Relaxed point defects in V3GaC (Cmcm)

Each is one defect in a periodic cell, named by the atoms that it adds and removes. Nearby atoms may have rearranged, and its site needn't be the most stable one. Unless it was free, the lattice is the bulk crystal's, which may come from another functional.

Cu in place of one V atom (C16CuGa16V47, net moment 0.6 μB), relaxed in r2SCAN:
80
Lattice="5.9421 0 -7.9382 -5.9421 0 -7.9382 0 10.1712 0" pbc="T T T"
V 0.003 3.822 -15.576
Cu 0.003 0.262 -13.891
Ga -1.386 2.478 -13.891
Ga 1.393 2.478 -13.891
V -1.48 5.483 -13.891
Ga 0.003 7.56 -13.891
V 0.003 3.822 -12.206
V -1.473 8.862 -12.217
V 1.48 8.862 -12.217
C -2.956 0.007 -11.913
C 2.962 0.007 -11.912
C -1.488 5.098 -11.9
C 1.494 5.098 -11.9
C 0.003 10.154 -11.899
V -1.447 1.283 -11.563
V 1.454 1.283 -11.564
V -2.969 6.393 -11.591
V 0.003 6.403 -11.572
V 2.975 6.393 -11.591
Ga -2.968 2.594 -9.922
Ga 0.003 2.6 -9.912
Ga 2.974 2.594 -9.922
V -4.45 4.698 -9.929
V -1.486 4.697 -9.914
V 1.493 4.698 -9.914
Ga -4.443 7.674 -9.93
Ga -1.493 7.674 -9.913
Ga 1.5 7.674 -9.913
Ga 4.449 7.674 -9.93
V -2.968 9.788 -9.922
V 0.003 9.755 -9.864
V 2.974 9.788 -9.922
V -4.488 1.283 -8.279
V -1.493 1.306 -8.262
V 1.499 1.306 -8.261
V 4.495 1.283 -8.28
V -2.967 6.393 -8.253
V 0.003 6.39 -8.267
V 2.973 6.393 -8.253
C -2.98 0.007 -7.931
C 0.003 0.012 -7.922
C 2.986 0.007 -7.931
C -4.448 5.098 -7.943
C -1.484 5.084 -7.931
C 1.491 5.084 -7.93
C 4.454 5.098 -7.943
V -2.974 3.786 -7.579
V 0.003 3.784 -7.598
V 2.981 3.786 -7.579
V -4.462 8.862 -7.626
V -1.493 8.879 -7.605
V 1.499 8.879 -7.605
V 4.469 8.862 -7.626
V -3.011 0.433 -5.953
V 0.003 0.414 -5.953
V 3.017 0.433 -5.953
Ga -1.492 2.491 -5.952
Ga 1.499 2.491 -5.952
V -4.456 5.483 -5.952
V -1.483 5.49 -5.952
V 1.489 5.49 -5.952
Ga -2.971 7.592 -5.953
Ga 0.003 7.588 -5.953
Ga 2.977 7.592 -5.953
V -2.974 3.787 -4.326
V 0.003 3.784 -4.307
V 2.981 3.787 -4.326
V -1.493 8.879 -4.3
V 1.499 8.879 -4.3
C 0.003 0.012 -3.984
C -1.484 5.084 -3.974
C 1.491 5.084 -3.974
V -1.493 1.306 -3.643
V 1.499 1.306 -3.643
V 0.003 6.39 -3.638
Ga 0.003 2.6 -1.994
V -1.486 4.697 -1.991
V 0.003 9.756 -2.041
V 0.003 6.403 -0.333
C 0.003 10.155 -0.007

Cu in place of one Ga atom (C16CuGa15V48), relaxed in r2SCAN:
80
Lattice="5.9421 0 -7.9382 -5.9421 0 -7.9382 0 10.1712 0" pbc="T T T"
V 0.003 3.791 -15.552
V 0.003 0.412 -13.891
Ga -1.484 2.503 -13.891
V -1.46 5.481 -13.891
V 1.466 5.48 -13.891
Cu 0.004 7.598 -13.89
V 0.003 3.792 -12.231
V -1.462 8.864 -12.228
V 1.468 8.864 -12.228
C 0.003 0.002 -11.908
C -1.481 5.094 -11.905
C 1.487 5.094 -11.905
C -2.96 10.162 -11.909
C 2.966 10.162 -11.908
V -1.483 1.301 -11.58
V 1.489 1.301 -11.58
V -2.96 6.397 -11.584
V 0.003 6.401 -11.582
V 2.967 6.397 -11.583
Ga -2.967 2.588 -9.922
Ga 0.003 2.588 -9.917
Ga 2.975 2.588 -9.922
V -4.454 4.685 -9.923
V -1.482 4.687 -9.92
V 1.488 4.685 -9.92
Ga -1.481 7.674 -9.915
Ga 1.487 7.674 -9.915
V -2.968 9.769 -9.922
V 0.003 9.773 -9.918
V 2.974 9.769 -9.922
V -4.453 1.302 -8.264
V -1.485 1.296 -8.262
V 1.491 1.296 -8.262
V 4.46 1.301 -8.263
V -2.976 6.397 -8.259
V 0.003 6.394 -8.256
V 2.982 6.397 -8.259
C -5.939 0.002 -7.935
C -4.455 5.094 -7.938
C -1.484 5.092 -7.934
C 1.491 5.092 -7.935
C 4.461 5.094 -7.938
C -2.976 10.163 -7.935
C 0.003 10.163 -7.932
C 2.982 10.162 -7.935
V -2.968 3.789 -7.614
V 0.003 3.789 -7.605
V 2.974 3.789 -7.614
V -4.474 8.864 -7.615
V -1.49 8.862 -7.597
V 1.496 8.863 -7.598
V 4.481 8.864 -7.614
V -2.97 0.401 -5.952
V 0.003 0.405 -5.952
V 2.976 0.401 -5.952
Ga -4.452 2.504 -5.953
Ga -1.485 2.499 -5.953
Ga 1.491 2.499 -5.953
V -1.489 5.509 -5.953
V 1.496 5.505 -5.953
Ga -3.03 7.581 -5.952
Ga 0.004 7.586 -5.952
Ga 3.035 7.58 -5.952
V -2.968 3.789 -4.292
V 0.003 3.789 -4.301
V 2.974 3.789 -4.291
V -1.49 8.862 -4.308
V 1.496 8.863 -4.307
C -1.484 5.092 -3.971
C 1.491 5.092 -3.97
C 0.003 10.163 -3.973
V -1.485 1.296 -3.644
V 1.491 1.296 -3.644
V 0.003 6.393 -3.649
Ga 0.003 2.587 -1.988
V -1.482 4.687 -1.985
Ga -1.481 7.674 -1.99
Ga 1.487 7.674 -1.99
V 0.003 9.773 -1.987
V 0.003 6.401 -0.321

Cu in place of one C atom (C15CuGa16V48), relaxed in r2SCAN:
80
Lattice="5.9421 0 -7.9382 -5.9421 0 -7.9382 0 10.1712 0" pbc="T T T"
V 0.003 3.794 -15.463
V 0.003 0.309 -13.933
V -1.475 5.524 -13.883
V 1.482 5.524 -13.883
Ga 0.003 7.628 -13.945
Ga -1.455 2.496 -13.811
Ga 1.461 2.496 -13.811
V 0.003 3.826 -12.222
V -1.499 8.811 -12.227
V 1.506 8.811 -12.227
C 0.003 10.1 -11.967
C -1.474 5.101 -11.901
C 1.48 5.101 -11.901
V -1.456 1.231 -11.6
V 1.462 1.231 -11.6
V -2.945 6.384 -11.608
V 0.003 6.437 -11.586
V 2.952 6.385 -11.608
Ga -2.844 2.635 -9.999
Ga 0.003 2.614 -9.964
Ga 2.85 2.635 -10
V 0.003 9.731 -9.954
V -4.435 4.643 -9.878
V 4.441 4.644 -9.878
V -1.46 4.757 -9.907
V 1.467 4.757 -9.907
Ga -4.307 7.573 -9.896
Ga 4.314 7.573 -9.896
Ga -1.505 7.664 -9.903
Ga 1.511 7.665 -9.903
V -2.989 9.801 -9.914
V 2.995 9.802 -9.914
V -1.412 1.328 -8.253
V 1.418 1.328 -8.253
V -4.077 1.578 -8.169
V 4.082 1.579 -8.168
V -2.943 6.364 -8.214
V 0.003 6.403 -8.244
V 2.95 6.365 -8.214
C 0.003 10.15 -7.96
C -2.91 0.008 -7.943
C 2.916 0.008 -7.943
C -4.446 5.081 -7.905
C -1.461 5.08 -7.906
C 1.468 5.08 -7.906
C 4.452 5.082 -7.905
V -2.952 3.753 -7.584
V 0.003 3.763 -7.639
V 2.958 3.753 -7.584
V -4.374 8.859 -7.581
V -1.46 8.873 -7.617
V 1.466 8.873 -7.618
V 4.38 8.859 -7.581
V -2.959 0.413 -5.957
V 0.003 0.374 -5.963
V 2.965 0.413 -5.957
Ga -2.937 7.573 -5.956
Ga 2.943 7.573 -5.956
Ga -1.45 2.501 -5.92
Ga 1.457 2.501 -5.92
V -1.47 5.463 -5.918
V 1.476 5.463 -5.918
Ga 0.003 7.566 -5.942
V -2.962 3.81 -4.306
V 2.969 3.811 -4.306
V -1.487 8.839 -4.294
V 1.493 8.839 -4.294
V 0.003 3.78 -4.21
C 0.003 0.032 -4.02
C -2.968 10.142 -3.981
C 2.974 10.142 -3.981
C -1.474 5.091 -3.916
C 1.48 5.091 -3.916
V -1.498 1.302 -3.617
V 1.504 1.302 -3.616
V 0.003 6.407 -3.575
V 0.004 9.306 -2.29
Ga 0.003 2.555 -1.893
Cu 0.003 0.456 -0.542
V 0.003 6.394 -0.405

As in place of one V atom (AsC16Ga16V47), relaxed in r2SCAN:
80
Lattice="5.9421 0 -7.9382 -5.9421 0 -7.9382 0 10.1712 0" pbc="T T T"
V 0 3.816 -15.617
As 0 0.181 -13.892
Ga -1.371 2.567 -13.892
Ga 1.371 2.567 -13.892
Ga 0 7.498 -13.892
V 0 3.816 -12.167
V -1.466 8.835 -12.18
V 1.466 8.835 -12.18
C -2.939 0.01 -11.915
C 2.939 0.01 -11.915
C -1.491 5.096 -11.897
C 1.491 5.096 -11.897
C 0 10.16 -11.753
V -2.965 6.39 -11.595
V 0 6.403 -11.554
V 2.965 6.39 -11.595
V -1.458 1.309 -11.507
V 1.458 1.309 -11.507
Ga -2.971 2.607 -9.923
Ga 0 2.622 -9.876
Ga 2.971 2.607 -9.923
V -1.494 4.706 -9.909
V 1.494 4.706 -9.909
Ga -1.509 7.663 -9.891
Ga 1.509 7.663 -9.891
V -2.971 9.786 -9.923
V 2.971 9.786 -9.923
V 0 9.707 -9.818
V -4.485 1.309 -8.338
V -1.501 1.297 -8.277
V 1.501 1.297 -8.277
V 4.485 1.309 -8.338
V -2.977 6.39 -8.25
V 0 6.385 -8.268
V 2.977 6.39 -8.25
C -3.003 0.01 -7.93
C 0 0.008 -7.896
C 3.003 0.01 -7.93
C -4.452 5.096 -7.948
C -1.49 5.079 -7.925
C 1.49 5.079 -7.925
C 4.452 5.096 -7.948
V -4.476 8.835 -7.666
V 4.476 8.835 -7.666
V -2.979 3.769 -7.589
V 0 3.785 -7.573
V 2.979 3.769 -7.589
V -1.515 8.884 -7.569
V 1.515 8.884 -7.569
V 0 0.42 -5.954
V -3.106 0.474 -5.954
V 3.106 0.474 -5.954
Ga -1.504 2.476 -5.954
Ga 1.504 2.476 -5.954
V -4.457 5.468 -5.954
V -1.495 5.495 -5.954
V 1.495 5.495 -5.954
V 4.457 5.468 -5.954
Ga -3.001 7.578 -5.954
Ga 0 7.579 -5.954
Ga 3.001 7.578 -5.954
V -2.979 3.769 -4.318
V 0 3.785 -4.334
V 2.979 3.769 -4.318
V -1.515 8.884 -4.338
V 1.515 8.884 -4.338
C 0 0.008 -4.011
C -1.49 5.079 -3.982
C 1.49 5.079 -3.982
V -1.501 1.297 -3.63
V 1.501 1.297 -3.63
V 0 6.385 -3.64
V 0 9.707 -2.089
Ga 0 2.622 -2.031
V -1.494 4.706 -1.999
V 1.494 4.706 -1.999
Ga -1.509 7.663 -2.016
Ga 1.509 7.663 -2.016
V 0 6.403 -0.353
C 0 10.16 -0.154

As in place of one Ga atom (AsC16Ga15V48), relaxed in r2SCAN:
80
Lattice="5.9421 0 -7.9382 -5.9421 0 -7.9382 0 10.1712 0" pbc="T T T"
C 0 10.167 -15.855
V 0 3.78 -15.526
V 0 0.462 -13.892
As 0 7.558 -13.892
V 0 3.78 -12.258
V -1.488 8.857 -12.304
V 1.488 8.857 -12.304
C -1.488 5.089 -11.917
C 1.488 5.089 -11.917
C -2.972 10.167 -11.904
C 0 10.167 -11.928
C 2.972 10.167 -11.904
V -1.49 1.295 -11.576
V 1.49 1.295 -11.576
V -2.986 6.394 -11.571
V 0 6.395 -11.618
V 2.986 6.394 -11.571
Ga -2.971 2.596 -9.923
Ga 0 2.591 -9.935
Ga 2.971 2.596 -9.923
V -4.46 4.693 -9.911
V -1.482 4.693 -9.934
V 1.482 4.693 -9.934
V 4.46 4.693 -9.911
Ga -4.47 7.676 -9.896
Ga -1.472 7.676 -9.949
Ga 1.472 7.676 -9.949
Ga 4.47 7.676 -9.896
V -2.971 9.753 -9.923
V 0 9.785 -9.941
V 2.971 9.753 -9.923
V -4.453 1.295 -8.27
V -1.489 1.309 -8.27
V 1.489 1.309 -8.27
V 4.453 1.295 -8.27
V -2.956 6.394 -8.274
V 0 6.385 -8.271
V 2.956 6.394 -8.274
C 0 0.014 -7.952
C -4.454 5.089 -7.929
C -1.482 5.081 -7.946
C 1.482 5.081 -7.946
C 4.454 5.089 -7.929
C -2.97 10.167 -7.942
C 2.97 10.167 -7.942
V -2.969 3.787 -7.611
V 0 3.77 -7.618
V 2.969 3.787 -7.611
V -1.471 8.872 -7.644
V 1.471 8.872 -7.644
V -4.454 8.857 -7.541
V 4.454 8.857 -7.541
V -2.97 0.376 -5.954
V 0 0.398 -5.954
V 2.97 0.376 -5.954
Ga -4.429 2.497 -5.954
Ga -1.49 2.492 -5.954
Ga 1.49 2.492 -5.954
Ga 4.429 2.497 -5.954
V -1.468 5.447 -5.954
V 1.468 5.447 -5.954
V -4.439 5.532 -5.954
V 4.439 5.532 -5.954
Ga -2.863 7.575 -5.954
Ga 0 7.581 -5.954
Ga 2.863 7.575 -5.954
V -2.969 3.787 -4.296
V 0 3.77 -4.289
V 2.969 3.787 -4.296
V -1.471 8.872 -4.263
V 1.471 8.872 -4.263
C 0 0.014 -3.955
C -1.482 5.081 -3.962
C 1.482 5.081 -3.962
V -1.489 1.309 -3.637
V 1.489 1.309 -3.637
V 0 6.385 -3.636
Ga 0 2.591 -1.972
V 0 9.785 -1.966
V 0 6.395 -0.289

As in place of one C atom (AsC15Ga16V48), relaxed in r2SCAN:
80
Lattice="5.9421 0 -7.9382 -5.9421 0 -7.9382 0 10.1712 0" pbc="T T T"
V 0 3.797 -15.519
Ga 0 7.604 -13.91
V 0 0.523 -13.671
V 0 3.781 -12.266
V -1.501 8.843 -12.234
V 1.501 8.843 -12.234
C -1.477 5.087 -11.927
C 1.477 5.087 -11.927
C 0 10.118 -11.817
V -1.48 1.291 -11.584
V 1.48 1.291 -11.584
V -2.969 6.371 -11.569
V 0 6.398 -11.597
V 2.969 6.371 -11.569
Ga -2.887 2.63 -9.98
Ga 2.887 2.63 -9.98
Ga 0 2.616 -9.95
V -4.448 4.648 -9.909
V 4.448 4.648 -9.909
V -1.469 4.73 -9.93
V 1.469 4.73 -9.93
Ga -4.42 7.647 -9.932
Ga 4.42 7.647 -9.932
Ga -1.485 7.657 -9.919
Ga 1.485 7.657 -9.919
V 0 9.733 -9.901
V -2.956 9.768 -9.925
V 2.956 9.768 -9.925
V -1.442 1.319 -8.273
V 1.442 1.319 -8.273
V -4.249 1.466 -8.281
V 4.249 1.466 -8.281
V -2.96 6.397 -8.239
V 0 6.404 -8.24
V 2.96 6.397 -8.239
C -2.915 0 -7.938
C 0 0 -7.938
C 2.915 0 -7.938
C -4.445 5.086 -7.938
C -1.471 5.086 -7.938
C 1.471 5.086 -7.938
C 4.445 5.086 -7.938
V -2.96 3.774 -7.638
V 0 3.767 -7.636
V 2.96 3.774 -7.638
V -4.249 8.705 -7.595
V 4.249 8.705 -7.595
V -1.442 8.852 -7.603
V 1.442 8.852 -7.603
V -2.956 0.403 -5.951
V 0 0.438 -5.975
V 2.956 0.403 -5.951
Ga -1.485 2.514 -5.957
Ga 1.485 2.514 -5.957
V -4.448 5.523 -5.967
V 4.448 5.523 -5.967
Ga -4.42 2.524 -5.944
Ga 4.42 2.524 -5.944
V -1.469 5.441 -5.947
V 1.469 5.441 -5.947
Ga -2.887 7.541 -5.897
Ga 2.887 7.541 -5.897
Ga 0 7.555 -5.927
V -2.969 3.8 -4.307
V 0 3.773 -4.279
V 2.969 3.8 -4.307
V -1.48 8.88 -4.293
V 1.48 8.88 -4.293
C 0 0.053 -4.06
C -2.971 0 -3.969
C 2.971 0 -3.969
C -1.477 5.084 -3.95
C 1.477 5.084 -3.95
V -1.501 1.328 -3.642
V 1.501 1.328 -3.642
V 0 6.391 -3.611
V 0 9.648 -2.206
Ga 0 2.567 -1.966
V 0 6.374 -0.357
As 0 0 0

Bi in place of one V atom (BiC16Ga16V47), relaxed in r2SCAN:
80
Lattice="5.9421 0 -7.9382 -5.9421 0 -7.9382 0 10.1712 0" pbc="T T T"
V 0.003 3.808 -15.608
Bi 0.003 0.336 -13.891
Ga -1.481 2.663 -13.891
V -1.477 5.466 -13.891
V 1.483 5.466 -13.891
Ga 0.003 7.507 -13.891
V 0.003 3.808 -12.174
V -1.474 8.808 -12.113
V 1.48 8.808 -12.113
C -2.937 0.004 -11.91
C 2.944 0.004 -11.91
C -1.484 5.094 -11.895
C 1.491 5.094 -11.895
V -2.951 6.394 -11.61
V 2.958 6.394 -11.61
C 0.003 10.109 -11.61
V -1.456 1.296 -11.481
V 1.463 1.296 -11.48
V 0.003 6.399 -11.543
Ga -2.968 2.608 -9.922
Ga 0.003 2.635 -9.87
Ga 2.974 2.608 -9.922
V -1.49 4.711 -9.905
V 1.496 4.711 -9.905
Ga -1.516 7.639 -9.866
Ga 1.523 7.639 -9.866
V -2.968 9.775 -9.922
V 2.974 9.775 -9.922
V 0.003 9.658 -9.741
V -4.479 1.296 -8.363
V 4.486 1.296 -8.363
V -1.497 1.299 -8.278
V 1.503 1.299 -8.278
V 0.003 6.394 -8.257
V -2.985 6.394 -8.233
V 2.991 6.394 -8.233
C -2.998 0.004 -7.933
C 0.003 0.016 -7.861
C 3.005 0.004 -7.933
C -4.452 5.094 -7.948
C -1.481 5.093 -7.924
C 1.487 5.093 -7.924
C 4.458 5.094 -7.948
V -4.462 8.808 -7.73
V 4.468 8.808 -7.73
V -2.957 3.785 -7.628
V 0.003 3.792 -7.564
V 2.963 3.785 -7.627
V -1.516 8.882 -7.548
V 1.522 8.882 -7.548
V -3.068 0.464 -5.953
V 0.003 0.452 -5.953
V 3.074 0.464 -5.953
Ga -1.509 2.495 -5.953
Ga 1.515 2.494 -5.953
Ga -4.455 2.663 -5.952
V -1.499 5.507 -5.952
V 1.505 5.507 -5.952
Ga -3.024 7.591 -5.952
Ga 0.003 7.573 -5.953
Ga 3.031 7.591 -5.952
V -1.516 8.882 -4.357
V 1.522 8.882 -4.357
V -2.957 3.785 -4.277
V 0.003 3.791 -4.341
V 2.963 3.785 -4.278
C 0.003 0.016 -4.044
C -1.481 5.093 -3.981
C 1.487 5.093 -3.981
V -1.497 1.299 -3.627
V 1.504 1.299 -3.627
V 0.003 6.394 -3.648
V 0.003 9.658 -2.164
Ga 0.003 2.635 -2.035
V -1.49 4.711 -2
V 1.496 4.711 -2
Ga -1.516 7.639 -2.038
Ga 1.523 7.639 -2.038
V 0.003 6.399 -0.362
C 0.003 10.109 -0.296

Bi in place of one Ga atom (BiC16Ga15V48), relaxed in r2SCAN:
80
Lattice="5.9421 0 -7.9382 -5.9421 0 -7.9382 0 10.1712 0" pbc="T T T"
C 0 0.032 -15.872
V 0 3.744 -15.53
V 0 0.481 -13.892
Bi 0 7.521 -13.892
V 0 3.744 -12.254
V -1.527 8.933 -12.191
V 1.527 8.933 -12.191
C 0 0.032 -11.912
C -1.497 5.051 -11.896
C 1.497 5.051 -11.896
V -1.487 1.327 -11.571
V 1.487 1.327 -11.571
V -2.972 6.376 -11.586
V 2.972 6.376 -11.586
V 0 6.3 -11.454
Ga -2.971 2.583 -9.923
Ga 0 2.593 -9.92
Ga 2.971 2.583 -9.923
V -1.488 4.669 -9.915
V 1.488 4.669 -9.915
Ga -4.442 7.688 -9.922
Ga -1.5 7.688 -9.923
Ga 1.5 7.688 -9.923
Ga 4.442 7.688 -9.922
V -2.971 9.798 -9.923
V 0 9.786 -9.924
V 2.971 9.798 -9.923
V -4.455 1.327 -8.275
V -1.477 1.32 -8.269
V 1.477 1.32 -8.269
V 4.455 1.327 -8.275
V -2.971 6.376 -8.26
V 0 6.403 -8.275
V 2.971 6.376 -8.26
C -2.948 0.035 -7.941
C 0 0.01 -7.94
C 2.948 0.035 -7.941
C -4.445 5.051 -7.95
C -1.478 5.09 -7.94
C 1.478 5.09 -7.94
C 4.445 5.051 -7.95
V -4.415 8.933 -7.654
V 4.415 8.933 -7.654
V -2.949 3.765 -7.624
V 0 3.783 -7.604
V 2.949 3.765 -7.624
V -1.477 8.876 -7.621
V 1.477 8.876 -7.621
V -2.96 0.405 -5.954
V 0 0.404 -5.954
V 2.96 0.405 -5.954
Ga -4.42 2.506 -5.954
Ga -1.474 2.498 -5.954
Ga 1.474 2.498 -5.954
Ga 4.42 2.506 -5.954
V -4.392 5.33 -5.954
V 4.392 5.33 -5.954
V -1.47 5.478 -5.954
V 1.47 5.478 -5.954
Ga -2.927 7.575 -5.954
Ga 0 7.59 -5.954
Ga 2.927 7.575 -5.954
V -2.949 3.765 -4.283
V 0 3.783 -4.303
V 2.949 3.765 -4.283
V -1.477 8.876 -4.286
V 1.477 8.876 -4.286
C -2.948 0.035 -3.966
C 0 0.01 -3.967
C 2.948 0.035 -3.966
C -1.478 5.09 -3.967
C 1.478 5.09 -3.967
V -1.477 1.32 -3.638
V 1.477 1.32 -3.638
V 0 6.403 -3.632
Ga 0 2.593 -1.988
V -1.488 4.669 -1.992
V 1.488 4.669 -1.992
V 0 9.786 -1.983
V 0 6.3 -0.453

Bi in place of one C atom (BiC15Ga16V48), relaxed in r2SCAN:
80
Lattice="5.9421 0 -7.9382 -5.9421 0 -7.9382 0 10.1712 0" pbc="T T T"
V 0.003 3.818 -15.419
V 0.003 0.319 -13.984
Ga 0.003 7.612 -13.94
V -1.473 5.52 -13.841
V 1.479 5.52 -13.841
Ga -1.411 2.526 -13.745
Ga 1.418 2.525 -13.745
V -1.503 8.818 -12.26
V 1.509 8.818 -12.26
V 0.003 3.874 -12.174
C 0.003 10.115 -11.998
C -2.942 0.002 -11.941
C -1.471 5.132 -11.849
C 1.478 5.132 -11.849
V -1.45 1.233 -11.559
V 1.457 1.233 -11.559
V -2.925 6.414 -11.604
V 2.931 6.415 -11.604
V 0.003 6.48 -11.555
Ga -2.879 2.631 -9.988
Ga 0.003 2.623 -9.956
Ga 2.885 2.632 -9.988
V 0.003 9.747 -9.971
V -1.457 4.741 -9.867
V 1.463 4.741 -9.867
Ga -1.504 7.69 -9.876
Ga 1.51 7.69 -9.876
V -3.017 9.818 -9.936
V 3.024 9.817 -9.936
V -4.407 4.697 -9.838
V 4.413 4.697 -9.838
Ga -4.193 7.507 -9.785
Ga 4.2 7.508 -9.785
V -1.432 1.368 -8.263
V 1.439 1.368 -8.263
V 0.003 6.368 -8.26
V -2.897 6.305 -8.171
V 2.903 6.305 -8.171
V -4.146 1.672 -8.11
V 4.152 1.672 -8.11
C 0.003 0.007 -8.01
C -2.921 0.054 -7.963
C 2.927 0.054 -7.963
C -1.441 5.029 -7.866
C 1.447 5.029 -7.867
C -4.435 5.078 -7.852
C 4.441 5.078 -7.852
V 0.003 3.709 -7.597
V -1.454 8.904 -7.588
V 1.46 8.904 -7.588
V -2.968 3.724 -7.53
V 2.974 3.724 -7.53
V -4.299 8.853 -7.473
V 4.305 8.853 -7.473
V 0.003 0.506 -6.069
V -2.983 0.487 -5.978
V 2.989 0.488 -5.978
Ga -2.917 7.498 -5.963
Ga 0.003 7.505 -5.968
Ga 2.923 7.497 -5.963
Ga -1.472 2.533 -5.864
Ga 1.478 2.533 -5.864
V -1.464 5.407 -5.889
V 1.47 5.406 -5.889
V -1.535 8.961 -4.535
V 1.541 8.962 -4.535
V -2.982 3.835 -4.276
V 2.988 3.835 -4.276
C 0.003 0.046 -4.162
V 0.003 3.84 -4.232
C -2.994 0.002 -4.002
C -1.511 5.105 -3.88
C 1.517 5.105 -3.88
V -1.467 1.261 -3.574
V 1.473 1.261 -3.574
V 0.003 6.363 -3.534
V 0.004 8.707 -2.839
Ga 0.003 2.728 -1.935
Bi 0.003 0.131 -1.006
V 0.003 6.364 -0.383

Zr in place of one V atom (C16Ga16V47Zr), relaxed in r2SCAN:
80
Lattice="5.9421 0 -7.9382 -5.9421 0 -7.9382 0 10.1712 0" pbc="T T T"
V 0.003 3.756 -15.526
Zr 0.003 0.454 -13.891
V -1.477 5.472 -13.891
V 1.483 5.472 -13.891
Ga 0.003 7.592 -13.891
V 0.003 3.756 -12.255
V -1.486 8.843 -12.156
V 1.493 8.843 -12.155
C -2.969 0 -11.905
C -1.478 5.076 -11.908
C 1.484 5.076 -11.908
C 0.003 10.146 -11.759
V -2.955 6.396 -11.593
V 0.003 6.377 -11.568
V 2.961 6.396 -11.593
V -1.493 1.301 -11.524
V 1.499 1.301 -11.523
Ga -2.968 2.604 -9.922
Ga 0.003 2.61 -9.905
Ga 2.974 2.604 -9.921
V -4.455 4.691 -9.921
V -1.481 4.692 -9.922
V 1.487 4.691 -9.922
Ga -1.489 7.652 -9.897
Ga 1.496 7.652 -9.897
V -2.968 9.76 -9.922
V 2.974 9.76 -9.921
V 0.003 9.729 -9.839
V -4.443 1.301 -8.32
V -1.481 1.303 -8.273
V 1.487 1.303 -8.273
V 4.449 1.301 -8.32
V -2.981 6.396 -8.25
V 2.987 6.396 -8.25
V 0.003 6.402 -8.249
C -2.967 0 -7.939
C 0.003 0.004 -7.898
C 2.974 0 -7.938
C -4.458 5.076 -7.935
C -1.477 5.103 -7.937
C 1.483 5.103 -7.937
C 4.464 5.076 -7.935
V -4.449 8.843 -7.688
V 4.456 8.843 -7.688
V -2.945 3.8 -7.639
V 0.003 3.794 -7.595
V 2.951 3.8 -7.638
V -1.489 8.863 -7.588
V 1.495 8.863 -7.588
V -2.942 0.395 -5.952
V 0.003 0.432 -5.953
V 2.949 0.395 -5.952
Ga -1.489 2.512 -5.953
Ga 1.496 2.512 -5.953
Ga -4.348 2.569 -5.953
Ga 4.354 2.569 -5.953
V -1.491 5.509 -5.953
V 1.497 5.509 -5.952
Ga -3.006 7.597 -5.953
Ga 0.003 7.582 -5.952
Ga 3.012 7.597 -5.952
V -2.945 3.8 -4.266
V 0.003 3.794 -4.31
V 2.951 3.8 -4.267
V -1.489 8.863 -4.317
V 1.495 8.863 -4.317
C -2.967 0 -3.966
C 0.003 0.004 -4.007
C -1.477 5.103 -3.968
C 1.483 5.103 -3.968
V 0.003 6.402 -3.656
V -1.481 1.303 -3.632
V 1.487 1.303 -3.632
V 0.003 9.729 -2.066
Ga 0.003 2.61 -2
V -1.481 4.692 -1.983
Ga -1.489 7.652 -2.008
Ga 1.496 7.652 -2.008
V 0.003 6.377 -0.337
C 0.003 10.146 -0.146

Zr in place of one Ga atom (C16Ga15V48Zr, net moment 0.2 μB), relaxed in r2SCAN:
80
Lattice="5.9421 0 -7.9382 -5.9421 0 -7.9382 0 10.1712 0" pbc="T T T"
V 0.003 3.721 -15.537
V 0.003 0.487 -13.891
Zr 0.002 7.434 -13.891
V 0.003 3.72 -12.244
V -1.505 8.946 -12.217
V 1.511 8.946 -12.217
C 0.003 0.038 -11.908
C -1.488 5.027 -11.893
C 1.494 5.027 -11.893
V -1.483 1.334 -11.568
V 1.489 1.334 -11.568
V -2.937 6.389 -11.609
V 2.943 6.389 -11.609
V 0.003 6.282 -11.484
Ga -2.968 2.574 -9.922
Ga 0.003 2.587 -9.903
Ga 2.974 2.574 -9.921
V -1.489 4.66 -9.905
V 1.495 4.66 -9.904
Ga -4.442 7.69 -9.925
Ga -1.494 7.69 -9.919
Ga 1.501 7.69 -9.918
Ga 4.448 7.69 -9.925
V -2.968 9.805 -9.922
V 0.003 9.798 -9.914
V 2.974 9.805 -9.922
V -4.453 1.334 -8.275
V -1.475 1.318 -8.26
V 1.481 1.318 -8.26
V 4.459 1.334 -8.275
V -2.999 6.39 -8.234
V 0.003 6.426 -8.242
V 3.005 6.389 -8.234
C -4.448 5.027 -7.95
C -5.939 0.038 -7.935
C -2.951 0.032 -7.938
C 0.003 0 -7.929
C 2.957 0.032 -7.938
C 4.455 5.027 -7.95
C -1.481 5.117 -7.935
C 1.487 5.117 -7.935
V -2.931 3.764 -7.638
V 0.003 3.813 -7.615
V 2.938 3.764 -7.637
V -4.431 8.946 -7.626
V -1.485 8.87 -7.6
V 1.491 8.87 -7.6
V 4.437 8.946 -7.626
V -2.956 0.414 -5.952
V 0.003 0.408 -5.953
V 2.962 0.415 -5.953
Ga -4.404 2.511 -5.953
Ga -1.459 2.515 -5.953
Ga 1.465 2.515 -5.953
Ga 4.411 2.511 -5.952
V -4.43 5.314 -5.953
V 4.437 5.313 -5.953
V -1.49 5.519 -5.953
V 1.495 5.519 -5.953
Ga -3.04 7.575 -5.952
Ga 0.003 7.599 -5.953
Ga 3.046 7.575 -5.952
V -2.932 3.764 -4.267
V 0.003 3.813 -4.29
V 2.938 3.764 -4.268
V -1.485 8.87 -4.305
V 1.491 8.87 -4.306
C -2.951 0.032 -3.967
C 0.003 0 -3.976
C 2.957 0.032 -3.967
C -1.481 5.117 -3.97
C 1.488 5.117 -3.97
V 0.003 6.426 -3.664
V -1.475 1.318 -3.645
V 1.481 1.318 -3.645
Ga 0.003 2.587 -2.002
V -1.489 4.66 -2.001
V 1.495 4.66 -2.001
V 0.003 9.798 -1.991
V 0.003 6.282 -0.421
